Relaxed structures from a DFT study of P on B's site in Al7BN8 (Cm)

They can include metastable forms and reference structures, such as a clean host or a free molecule. Learned potentials proposed many of the starting structures, and made any amorphous part.

A periodic cell (Al42B5N48P, charge -2), relaxed in r2SCAN:
96
Lattice="9.7657 0 0.0055 4.8829 -9.1373 0.0027 -0.0177 0 -10.5579" pbc="T T T"
Al 9.934 -9.135 -10.519
Al 5.029 -6.076 -10.498
Al 9.743 -6.103 -10.491
N 12.926 -6.062 -10.491
N 8.055 -3.067 -10.507
Al 9.925 -3.069 -10.503
Al 4.826 -3.032 -10.461
Al 0.048 -0.003 -10.51
N 3.153 -0.009 -10.499
Al 7.411 -7.563 -9.679
N 10.476 -7.608 -9.675
Al 2.541 -1.607 -9.726
N 5.623 -1.521 -9.702
Al 7.443 -1.548 -9.654
N 5.522 -7.637 -9.586
Al 12.312 -7.58 -9.63
Al 7.403 -4.567 -9.577
N 10.394 -4.601 -9.589
N 5.511 -4.546 -9.589
N 10.415 -1.51 -9.569
Al 2.535 -4.543 -9.545
N 3.47 -2.442 -8.407
N 8.228 -6.89 -8.237
Al 9.865 -7.545 -7.911
Al 5.035 -1.631 -7.946
Al 4.921 -7.567 -7.817
N 12.786 -7.539 -7.768
Al 9.8 -4.629 -7.822
Al 4.867 -4.507 -7.826
N 7.884 -1.609 -7.779
Al 9.773 -1.587 -7.802
N 2.992 -4.859 -7.679
N 7.907 -4.266 -7.719
N 5.537 -6.062 -6.966
B 12.218 -6.112 -6.956
Al 7.377 -5.928 -7.003
N 10.396 -3.095 -6.968
Al 2.49 -3.045 -6.99
B 7.341 -3.022 -6.973
N 5.419 -0.021 -7.023
Al 7.319 -0.002 -6.962
N 10.63 -6.12 -6.943
N 5.761 -3.044 -6.945
N 0.557 -0.003 -6.901
P 2.319 -0.367 -6.821
N 7.998 -6.081 -5.25
N 12.763 -6.137 -5.324
N 7.88 -3.02 -5.329
Al 4.881 -6.09 -5.249
Al 9.88 -6.104 -5.24
N 3.146 -3.076 -5.233
Al 9.762 -3.057 -5.249
Al 5.012 -3.049 -5.232
Al 4.877 -0.001 -5.245
N 7.906 -0.003 -5.197
N 7.868 -9.118 -5.145
Al 9.756 -0.008 -5.143
Al 2.5 -4.573 -4.372
Al 7.381 -4.578 -4.35
N 5.473 -7.599 -4.314
N 10.36 -7.637 -4.318
Al 12.23 -7.636 -4.301
Al 7.354 -7.535 -4.3
N 5.507 -4.593 -4.327
N 10.381 -4.559 -4.335
Al 2.47 -1.598 -4.336
N 10.351 -1.551 -4.311
N 5.482 -1.504 -4.32
Al 7.35 -1.509 -4.306
Al 4.951 -4.554 -2.552
Al 9.835 -4.588 -2.559
N 3.038 -4.476 -2.551
N 12.81 -7.745 -2.47
Al 4.957 -7.621 -2.528
Al 9.841 -7.595 -2.538
N 7.927 -7.478 -2.493
N 7.922 -4.677 -2.531
N 3.036 -1.67 -2.516
Al 4.952 -1.552 -2.54
Al 9.837 -1.524 -2.529
N 7.925 -1.396 -2.475
N 5.699 -6.085 -1.718
B 7.357 -6.06 -1.71
N 10.433 -6.084 -1.676
B 2.469 -3.089 -1.743
N 5.542 -3.057 -1.664
Al 7.383 -3.059 -1.655
N 10.573 -3.06 -1.731
N 0.688 -0.005 -1.686
Al 2.53 -0.01 -1.69
N 5.719 0 -1.728
B 7.369 0 -1.689
Al 12.275 -6.076 -1.65
N 2.955 -3.1 -0.286
N 7.86 -6.052 -0.234
N 12.833 -9.131 -0.112

A periodic cell (Al42B5N48P, charge -3, atomic moments summing to 0.5 μB), relaxed in r2SCAN:
96
Lattice="9.7657 0 0.0055 4.8829 -9.1373 0.0027 -0.0177 0 -10.5579" pbc="T T T"
Al 9.653 -6.139 -10.46
N 12.896 -6.069 -10.541
N 8.004 -3.067 -10.528
Al 9.877 -3.073 -10.53
Al 4.844 -3.033 -10.548
N 5.418 -7.604 -9.698
N 10.497 -7.637 -9.709
Al 12.319 -7.597 -9.69
Al 7.38 -1.556 -9.669
Al 2.493 -1.501 -9.674
N 5.534 -1.536 -9.682
Al 7.349 -7.626 -9.605
Al 2.469 -4.603 -9.621
Al 7.378 -4.584 -9.604
N 10.354 -4.604 -9.621
N 5.478 -4.526 -9.633
N 10.359 -1.507 -9.65
N 8.413 -6.667 -8.395
N 3.209 -1.944 -8.082
Al 4.879 -7.558 -7.909
Al 9.959 -7.508 -7.931
Al 9.717 -4.66 -7.866
Al 4.934 -4.533 -7.86
Al 9.749 -1.598 -7.888
Al 4.956 -1.543 -7.897
N 12.754 -7.494 -7.807
N 3.036 -4.799 -7.775
N 7.852 -1.602 -7.811
N 7.839 -4.263 -7.733
P 7.092 -8.705 -7.366
N 10.314 -9.1 -6.984
Al 12.211 -9.119 -6.973
N 5.527 -6.066 -7.023
N 10.669 -6.064 -6.963
B 12.236 -6.08 -6.997
Al 7.39 -6.027 -7.03
Al 2.475 -3.16 -7.005
N 10.389 -3.09 -7.016
N 5.705 -3.019 -6.991
B 7.307 -3.012 -7.006
N 0.496 -0.025 -7.043
N 12.794 -6.099 -5.372
N 7.884 -3.018 -5.382
Al 4.904 -6.088 -5.294
N 8.028 -6.078 -5.276
Al 9.909 -6.093 -5.255
N 3.115 -3.06 -5.254
Al 9.767 -3.059 -5.289
Al 4.998 -3.033 -5.266
Al 9.758 -9.131 -5.172
N 12.853 -9.135 -5.232
Al 0.08 -0.009 -5.236
N 3.193 -0.032 -4.579
N 5.492 -7.592 -4.375
Al 2.501 -4.563 -4.365
N 5.506 -4.586 -4.378
Al 7.39 -4.573 -4.39
N 10.367 -1.561 -4.354
Al 7.387 -7.556 -4.313
N 10.436 -7.59 -4.331
Al 12.279 -7.626 -4.343
N 10.388 -4.545 -4.345
N 5.55 -1.542 -4.346
Al 7.39 -1.507 -4.346
Al 2.491 -1.616 -4.25
Al 4.966 -7.615 -2.587
Al 9.807 -7.584 -2.581
Al 4.946 -4.551 -2.6
N 7.922 -4.637 -2.57
Al 9.827 -4.592 -2.563
Al 4.928 -1.542 -2.598
Al 9.849 -1.529 -2.568
N 12.817 -7.749 -2.503
N 7.893 -7.367 -2.48
N 3.038 -4.494 -2.541
N 7.938 -1.395 -2.507
N 3.018 -1.776 -2.431
Al 7.43 -9.123 -1.776
N 5.672 -6.068 -1.778
N 0.694 -0.001 -1.755
N 5.705 -0.005 -1.77
B 7.343 -6.077 -1.723
N 10.4 -6.093 -1.667
Al 12.241 -6.1 -1.687
B 2.471 -3.065 -1.681
N 10.571 -3.065 -1.724
N 5.539 -3.049 -1.714
Al 7.381 -3.05 -1.698
B 7.358 -0.01 -1.735
N 7.788 -6.049 -0.245
N 2.961 -3.092 -0.163
N 7.916 -0.022 -0.159
N 8.046 -9.119 -0.019
Al 5.02 -6.049 -0.018
Al 0.036 -0.003 -0.032
Al 5.039 -0.002 -0.006

A periodic cell (Al42B5N48P, charge -4), relaxed in r2SCAN:
96
Lattice="9.7657 0 0.0055 4.8829 -9.1373 0.0027 -0.0177 0 -10.5579" pbc="T T T"
N 12.879 -6.062 -10.523
N 8.001 -3.082 -10.514
Al 9.876 -3.086 -10.512
Al 4.81 -3.028 -10.507
Al 5.018 -0.006 -10.548
Al 9.619 -6.162 -10.398
N 10.515 -7.66 -9.691
N 5.389 -7.608 -9.709
Al 12.338 -7.602 -9.663
Al 7.385 -1.567 -9.654
Al 2.496 -1.524 -9.655
N 5.549 -1.53 -9.679
Al 7.324 -7.63 -9.563
Al 2.461 -4.586 -9.592
Al 7.357 -4.597 -9.575
N 10.348 -4.611 -9.604
N 5.454 -4.529 -9.617
N 10.36 -1.514 -9.63
N 8.47 -6.61 -8.441
N 3.312 -2.217 -8.208
Al 4.949 -7.565 -7.876
Al 9.95 -7.544 -7.919
Al 9.68 -4.718 -7.857
Al 4.956 -1.573 -7.897
Al 9.755 -1.611 -7.86
N 12.772 -7.52 -7.786
Al 4.876 -4.497 -7.847
N 7.857 -1.623 -7.798
N 2.993 -4.865 -7.745
N 7.818 -4.29 -7.71
P 7.107 -8.616 -7.356
N 10.323 -9.133 -6.971
Al 7.338 -6.147 -7.042
B 12.227 -6.127 -6.99
N 5.474 -6.013 -6.999
Al 2.46 -3.213 -7.009
N 10.375 -3.121 -7.003
N 5.714 -3.019 -6.962
B 7.299 -3.043 -6.991
N 0.484 -0.045 -7.014
Al 7.344 -0.002 -6.964
N 10.659 -6.111 -6.938
N 7.878 -3.032 -5.357
Al 4.881 -6.087 -5.283
N 8.014 -6.092 -5.268
N 12.775 -6.122 -5.337
N 3.102 -3.074 -5.254
Al 9.757 -3.076 -5.277
Al 4.991 -3.045 -5.253
Al 9.891 -6.114 -5.242
Al 0.07 -0.02 -5.228
Al 4.865 -0.01 -5.166
N 7.957 -0.014 -5.21
N 3.185 -0.042 -4.56
N 5.477 -7.598 -4.36
Al 2.487 -4.582 -4.354
N 5.493 -4.591 -4.354
Al 7.377 -4.59 -4.386
Al 7.371 -7.568 -4.311
N 10.421 -7.608 -4.31
Al 12.264 -7.642 -4.322
N 10.375 -4.565 -4.329
N 5.539 -1.556 -4.327
N 10.358 -1.575 -4.342
Al 7.38 -1.525 -4.329
Al 2.48 -1.625 -4.248
Al 4.95 -7.625 -2.572
Al 9.787 -7.594 -2.561
Al 4.927 -4.556 -2.581
N 7.904 -4.648 -2.561
Al 4.911 -1.555 -2.582
Al 9.835 -1.543 -2.558
N 12.802 -7.76 -2.482
N 7.872 -7.376 -2.47
Al 9.807 -4.608 -2.545
N 3.019 -4.508 -2.536
N 7.924 -1.408 -2.49
N 3 -1.791 -2.431
Al 7.418 -9.135 -1.765
N 5.649 -6.076 -1.768
N 5.691 -0.016 -1.756
B 7.321 -6.087 -1.71
Al 12.216 -6.107 -1.662
B 2.457 -3.08 -1.681
N 5.518 -3.056 -1.688
Al 7.362 -3.066 -1.678
N 10.547 -3.077 -1.718
N 0.683 -0.015 -1.747
B 7.351 -0.02 -1.716
N 10.374 -6.106 -1.638
N 7.758 -6.055 -0.239
N 2.935 -3.101 -0.196
N 7.914 -0.035 -0.148
N 8.037 -9.13 -0.003
Al 5.001 -6.05 -0.005
Al 0.03 -0.012 -0.019

A periodic cell (Al42B5N48P, charge -2), relaxed in r2SCAN:
96
Lattice="9.7657 0 0.0055 4.8829 -9.1373 0.0027 -0.0177 0 -10.5579" pbc="T T T"
Al 5.023 -6.079 -10.519
Al 9.689 -6.118 -10.471
N 12.92 -6.085 -10.518
N 8.025 -3.089 -10.507
Al 9.893 -3.075 -10.508
Al 4.841 -3.047 -10.507
Al 0.03 -0.011 -10.523
N 3.135 -0.005 -10.513
Al 5.034 -0.014 -10.536
N 10.487 -7.628 -9.712
Al 12.308 -7.603 -9.662
Al 7.403 -7.545 -9.738
Al 2.51 -1.588 -9.695
N 5.573 -1.542 -9.692
N 5.512 -7.639 -9.586
Al 2.5 -4.587 -9.593
Al 7.401 -4.61 -9.554
N 10.374 -4.604 -9.598
N 5.493 -4.548 -9.605
Al 7.409 -1.571 -9.646
N 10.386 -1.514 -9.597
N 8.334 -6.708 -8.42
N 3.328 -2.264 -8.253
Al 9.899 -7.52 -7.956
Al 4.964 -1.604 -7.927
Al 4.872 -7.563 -7.818
N 12.749 -7.542 -7.788
Al 9.73 -4.645 -7.836
Al 4.897 -4.521 -7.838
N 7.882 -1.612 -7.786
Al 9.784 -1.583 -7.826
N 3.003 -4.886 -7.737
N 7.855 -4.292 -7.686
N 10.285 -9.128 -7.033
N 5.497 -6.055 -6.985
Al 7.356 -6.106 -7
N 10.626 -6.107 -6.955
B 12.206 -6.13 -6.983
Al 2.476 -3.223 -7.019
N 10.401 -3.086 -6.976
N 5.727 -3.029 -6.96
B 7.315 -3.041 -6.973
Al 7.3 -0.013 -6.975
N 0.536 -0.008 -6.914
P 7.181 -8.786 -6.835
Al 4.862 -6.092 -5.266
N 12.745 -6.132 -5.339
N 3.097 -3.068 -5.266
Al 9.743 -3.06 -5.258
Al 4.978 -3.047 -5.256
N 7.86 -3.014 -5.338
Al 4.861 -0.011 -5.259
N 8.011 -6.073 -5.243
Al 9.877 -6.1 -5.242
N 2.963 -0.029 -5.161
N 7.888 -0.011 -5.21
Al 9.739 -0.005 -5.155
Al 2.48 -4.573 -4.367
N 5.48 -4.59 -4.351
Al 7.363 -4.577 -4.38
N 5.45 -7.597 -4.327
N 10.347 -7.644 -4.331
Al 12.214 -7.642 -4.316
Al 7.334 -7.55 -4.346
N 10.372 -4.555 -4.336
Al 2.452 -1.613 -4.317
N 10.338 -1.551 -4.324
N 5.459 -1.512 -4.335
Al 7.33 -1.515 -4.314
Al 9.815 -7.598 -2.551
N 7.9 -4.677 -2.561
Al 4.932 -4.561 -2.575
Al 9.813 -4.595 -2.561
Al 4.938 -1.554 -2.555
N 12.788 -7.756 -2.485
Al 4.935 -7.625 -2.546
N 7.9 -7.482 -2.526
N 3.021 -4.474 -2.547
N 3.024 -1.674 -2.51
Al 9.822 -1.528 -2.538
N 7.909 -1.407 -2.484
B 7.333 -6.064 -1.751
N 5.67 -6.088 -1.747
N 10.405 -6.092 -1.675
Al 12.246 -6.092 -1.666
B 2.455 -3.091 -1.723
N 5.531 -3.064 -1.693
Al 7.372 -3.076 -1.665
N 10.562 -3.062 -1.728
N 0.669 -0.005 -1.699
Al 2.511 -0.004 -1.704
N 5.7 -0.011 -1.742
B 7.35 -0.015 -1.702
N 7.819 -6.053 -0.295
N 2.958 -3.099 -0.249
N 7.931 -0.021 -0.126

A periodic cell (Al42B5N48P, charge +1, atomic moments summing to 0.7 μB), relaxed in r2SCAN:
96
Lattice="9.7657 0 0.0055 4.8829 -9.1373 0.0027 -0.0177 0 -10.5579" pbc="T T T"
Al -0.003 -0.01 -10.556
N 8.012 -9.134 -10.512
Al 9.898 -9.135 -10.534
Al 5.016 -6.093 -10.543
N 12.914 -6.097 -10.534
Al 9.886 -3.062 -10.531
N 8.016 -3.042 -10.538
Al 7.385 -7.569 -9.728
N 10.434 -7.593 -9.679
Al 12.288 -7.598 -9.667
Al 7.381 -4.533 -9.651
Al 7.362 -1.555 -9.665
Al 2.481 -1.518 -9.691
N 5.503 -7.648 -9.632
Al 2.484 -4.628 -9.643
N 5.501 -4.554 -9.629
N 10.365 -4.608 -9.624
N 5.479 -1.556 -9.641
N 10.375 -1.51 -9.616
N 8.087 -7.273 -8.059
Al 4.94 -7.582 -7.87
Al 9.905 -7.542 -7.912
Al 4.959 -4.588 -7.857
Al 9.82 -4.57 -7.851
Al 9.762 -1.601 -7.871
Al 5.009 -1.533 -7.863
N 12.807 -7.506 -7.798
N 3.05 -4.733 -7.799
N 7.908 -4.342 -7.787
N 7.875 -1.625 -7.803
N 3.04 -1.53 -7.793
N 10.37 -9.11 -7.008
Al 12.238 -9.124 -6.982
N 5.55 -6.101 -6.986
N 10.635 -6.069 -6.998
B 12.232 -6.088 -6.981
Al 7.388 -5.972 -6.997
N 10.414 -3.057 -6.98
N 5.692 -3.05 -7.004
B 7.333 -3.042 -7.004
N 0.755 -0.063 -6.979
P 2.471 -0.113 -6.958
Al 2.476 -3.164 -6.948
N 12.76 -6.11 -5.384
N 7.859 -3.044 -5.395
Al 4.887 -6.105 -5.27
N 8.018 -6.102 -5.266
Al 9.899 -6.099 -5.26
Al 9.751 -3.064 -5.261
N 2.985 -0.075 -5.308
Al 4.93 -0.01 -5.256
N 3.128 -3.073 -5.239
Al 5.009 -3.064 -5.248
Al 0.062 -0.026 -5.19
N 7.977 -0.011 -5.25
N 5.501 -7.614 -4.356
N 10.375 -7.644 -4.352
N 5.501 -4.609 -4.356
Al 7.381 -4.601 -4.367
N 10.385 -4.556 -4.353
Al 7.367 -1.512 -4.351
Al 7.373 -7.558 -4.33
Al 12.256 -7.647 -4.348
Al 2.499 -4.572 -4.347
Al 2.475 -1.642 -4.282
N 10.372 -1.567 -4.334
N 5.489 -1.515 -4.35
Al 4.962 -7.634 -2.566
Al 9.85 -7.611 -2.57
Al 4.963 -4.568 -2.578
Al 9.844 -4.588 -2.577
Al 4.966 -1.548 -2.563
Al 9.833 -1.526 -2.551
N 12.812 -7.753 -2.516
N 7.935 -7.506 -2.523
N 7.929 -4.692 -2.541
N 3.046 -4.452 -2.512
N 3.048 -1.675 -2.485
N 7.923 -1.404 -2.517
N 5.715 -6.097 -1.745
B 7.355 -6.066 -1.728
N 10.441 -6.096 -1.724
Al 12.279 -6.104 -1.695
B 2.463 -3.073 -1.706
N 5.552 -3.06 -1.71
Al 7.391 -3.058 -1.704
N 10.599 -3.057 -1.724
N 0.675 -0.011 -1.712
Al 2.514 -0.009 -1.696
N 5.714 -0.011 -1.738
B 7.349 -0.014 -1.719
N 7.878 -6.056 -0.201
N 2.99 -3.071 -0.11
N 7.889 -0.018 -0.13
Al 9.781 -6.1 -0.01
Al 4.893 -3.065 0.002

A periodic cell (Al105B14N120P, charge +2), relaxed in r2SCAN:
240
Lattice="9.7746 -9.1373 5.2844 -9.7746 -9.1373 -5.2844 4.8652 -9.1373 -10.5552" pbc="T T T"
Al -4.874 -16.691 -13.168
Al 0.069 -22.872 -13.141
N -1.839 -19.665 -13.077
N -1.839 -16.883 -13.078
Al 0.069 -13.677 -13.142
N 0.808 -21.336 -12.284
P -2.394 -18.274 -12.285
N 0.646 -18.275 -12.267
N -4.23 -15.235 -12.275
N 0.809 -15.213 -12.285
Al -2.402 -15.159 -12.241
N 2.967 -21.327 -10.673
N -1.881 -18.274 -10.676
N 2.967 -15.222 -10.674
N -1.913 -12.183 -10.683
Al 4.869 -21.322 -10.551
Al -4.906 -15.224 -10.554
Al 4.869 -15.227 -10.551
Al -0.015 -12.177 -10.556
N 3.126 -24.373 -10.528
Al 0.134 -21.334 -10.524
Al 0.077 -18.274 -10.525
N 3.117 -18.274 -10.525
N -1.751 -15.23 -10.536
Al 0.134 -15.215 -10.524
N 3.127 -12.176 -10.528
Al 2.468 -10.688 -9.651
N 5.497 -25.917 -9.627
Al 2.486 -22.883 -9.638
N 5.49 -22.822 -9.63
N 0.609 -19.782 -9.626
Al 2.503 -19.774 -9.631
N 5.483 -19.825 -9.632
N 0.609 -16.767 -9.626
Al 2.503 -16.775 -9.631
N -4.267 -16.731 -9.641
Al -2.401 -16.666 -9.591
N 5.483 -16.724 -9.632
N -4.272 -13.738 -9.642
Al -2.392 -13.723 -9.638
N 0.605 -13.671 -9.63
Al 2.487 -13.666 -9.638
N 5.49 -13.727 -9.63
N 0.597 -10.682 -9.633
N 5.497 -10.633 -9.627
Al 4.947 -22.844 -7.855
Al 4.952 -19.785 -7.851
Al 9.834 -19.805 -7.852
Al 4.952 -16.765 -7.851
Al 9.834 -16.745 -7.852
Al -4.815 -13.695 -7.862
Al 0.07 -13.715 -7.85
Al 4.947 -13.705 -7.855
Al -4.812 -10.674 -7.866
Al 4.9 -10.721 -7.883
Al 0.058 -10.649 -7.856
N 3.035 -22.975 -7.793
N 7.925 -22.716 -7.805
N 7.915 -19.924 -7.796
Al 0.082 -19.811 -7.839
N 3.035 -19.676 -7.792
N 3.035 -16.874 -7.792
Al 0.082 -16.739 -7.839
N -1.839 -16.631 -7.791
N 7.915 -16.625 -7.796
N -1.847 -13.834 -7.8
N 7.925 -13.834 -7.805
N 3.035 -13.574 -7.793
N -6.73 -10.789 -7.802
N 3.023 -10.778 -7.799
N -1.855 -10.535 -7.802
N 3.023 -7.497 -7.799
N 0.659 -21.326 -6.988
Al 2.499 -21.323 -6.974
N 5.705 -21.323 -7.01
B 7.332 -21.303 -6.992
N 10.423 -21.314 -6.985
N 0.823 -18.275 -7.008
B 2.455 -18.275 -6.988
N 5.539 -18.275 -6.99
Al 7.377 -18.275 -6.978
N 10.585 -18.275 -7.006
N -4.061 -15.23 -7.019
B -2.433 -15.221 -6.986
N 0.659 -15.224 -6.988
Al 2.499 -15.227 -6.973
N 5.704 -15.227 -7.01
B 7.332 -15.246 -6.992
N 10.423 -15.235 -6.984
Al 7.372 -12.253 -6.956
B -7.316 -12.188 -7.016
N -4.226 -12.185 -7
Al -2.386 -12.183 -6.985
N 0.818 -12.18 -7.01
B 2.439 -12.189 -6.989
N 5.545 -12.176 -6.991
N -4.067 -9.137 -7.023
B -2.437 -9.137 -7.007
N 0.643 -9.137 -6.991
Al 2.471 -9.138 -6.981
N 5.696 -9.137 -7.008
N 2.979 -18.274 -5.395
N 12.743 -18.275 -5.387
N -1.904 -15.23 -5.399
N 7.861 -15.229 -5.398
N -6.78 -12.193 -5.404
N 2.976 -12.177 -5.396
N -1.915 -9.137 -5.402
N 2.976 -6.097 -5.396
N 3.138 -21.325 -5.251
Al 5.012 -21.32 -5.252
Al 4.878 -18.274 -5.275
N 8.014 -18.274 -5.254
Al 9.886 -18.274 -5.253
Al -0.004 -15.229 -5.271
N 3.137 -15.224 -5.25
Al 5.012 -15.229 -5.252
Al 9.76 -15.235 -5.271
Al -4.878 -12.196 -5.288
N -1.752 -12.187 -5.259
Al 0.123 -12.186 -5.254
Al 4.868 -12.187 -5.27
N 8.023 -12.181 -5.251
N -6.626 -9.137 -5.261
Al -4.741 -9.137 -5.271
Al -0.017 -9.137 -5.276
N 3.12 -9.137 -5.257
Al 0.124 -6.089 -5.254
Al 0.132 -18.275 -5.248
Al 4.962 -9.137 -5.198
N 0.617 -19.824 -4.354
Al 2.498 -19.832 -4.367
N 5.496 -19.773 -4.357
Al 7.375 -19.762 -4.363
Al -2.388 -16.786 -4.362
N 5.497 -16.776 -4.357
Al 7.376 -16.787 -4.363
N 0.617 -16.725 -4.354
Al 2.498 -16.717 -4.366
Al 12.242 -16.723 -4.367
N -4.266 -13.684 -4.36
Al -2.384 -13.678 -4.366
N 0.612 -13.73 -4.354
Al 2.491 -13.739 -4.362
N 5.502 -13.674 -4.357
Al 7.382 -13.689 -4.353
N -4.273 -10.688 -4.365
Al -2.378 -10.695 -4.378
N 5.508 -10.68 -4.357
Al -7.278 -10.646 -4.444
N 0.6 -10.634 -4.355
Al 2.474 -10.632 -4.361
Al -7.278 -7.629 -4.444
N -4.273 -7.586 -4.366
Al -2.378 -7.579 -4.378
N 0.6 -7.641 -4.355
Al 2.475 -7.642 -4.361
N 0.612 -4.545 -4.354
Al 2.491 -4.535 -4.362
N 10.372 -16.729 -4.348
N 10.379 -13.741 -4.345
Al 7.374 -10.745 -4.307
Al 0.078 -16.765 -2.579
Al 9.833 -16.763 -2.571
Al 4.963 -16.737 -2.582
Al 0.077 -13.695 -2.577
Al 4.96 -13.715 -2.578
Al 9.845 -13.698 -2.566
Al -4.708 -10.671 -2.586
Al 0.072 -10.673 -2.575
Al 4.952 -10.65 -2.564
Al -4.708 -7.603 -2.586
Al 0.072 -7.601 -2.575
Al 4.953 -7.623 -2.564
Al 0.077 -4.58 -2.577
N -1.838 -16.879 -2.518
N 7.92 -16.876 -2.517
N 3.045 -16.623 -2.518
N 3.042 -13.83 -2.52
N -1.842 -13.582 -2.517
N 7.927 -13.577 -2.515
N -1.855 -10.789 -2.522
N 7.936 -10.78 -2.507
N 3.04 -10.534 -2.526
N 3.04 -7.74 -2.526
N -1.855 -7.486 -2.523
N -1.841 -4.693 -2.517
N 3.043 -4.444 -2.52
N 0.67 -18.275 -1.708
Al 2.51 -18.274 -1.72
Al -2.377 -15.234 -1.702
N 0.831 -15.23 -1.734
B 2.459 -15.223 -1.731
N 5.549 -15.226 -1.716
Al 7.388 -15.228 -1.701
N 10.592 -15.232 -1.726
B 12.214 -15.223 -1.705
B -2.415 -12.199 -1.714
N 0.661 -12.183 -1.712
Al 2.502 -12.182 -1.703
N 5.713 -12.181 -1.735
B 7.342 -12.191 -1.702
Al -2.355 -9.137 -1.7
N 0.819 -9.137 -1.735
B 2.453 -9.137 -1.717
N 5.549 -9.137 -1.714
Al 7.389 -9.137 -1.682
B -2.415 -6.076 -1.714
N 0.661 -6.092 -1.712
Al 2.502 -6.093 -1.703
Al -2.376 -3.04 -1.702
N 0.831 -3.045 -1.734
N 2.995 -15.219 -0.12
N 7.87 -12.181 -0.115
N 2.983 -9.137 -0.123
Al 0.132 -15.223 0.016
Al 4.897 -15.216 -0.003
N 8.023 -15.224 0.025
N 3.144 -12.178 0.02
Al 5.022 -12.178 0.025
Al 9.771 -12.183 0.013
Al 0.139 -9.137 0.027
Al 4.884 -9.137 0.006
N 8.03 -9.137 0.035
N 3.144 -6.097 0.02
Al 5.022 -6.096 0.025
Al 0.132 -3.052 0.016
Al 2.504 -13.661 0.907
N 5.509 -13.728 0.924
Al 7.391 -13.734 0.919
Al 2.502 -10.69 0.913
N 5.506 -10.633 0.925
Al 7.387 -10.626 0.922
Al 2.501 -7.585 0.913
N 5.506 -7.642 0.925
Al 2.504 -4.614 0.907
Al 9.853 -10.647 2.705
N 7.937 -10.533 2.766
B 7.349 -9.137 3.561
Al 9.768 -9.138 5.28
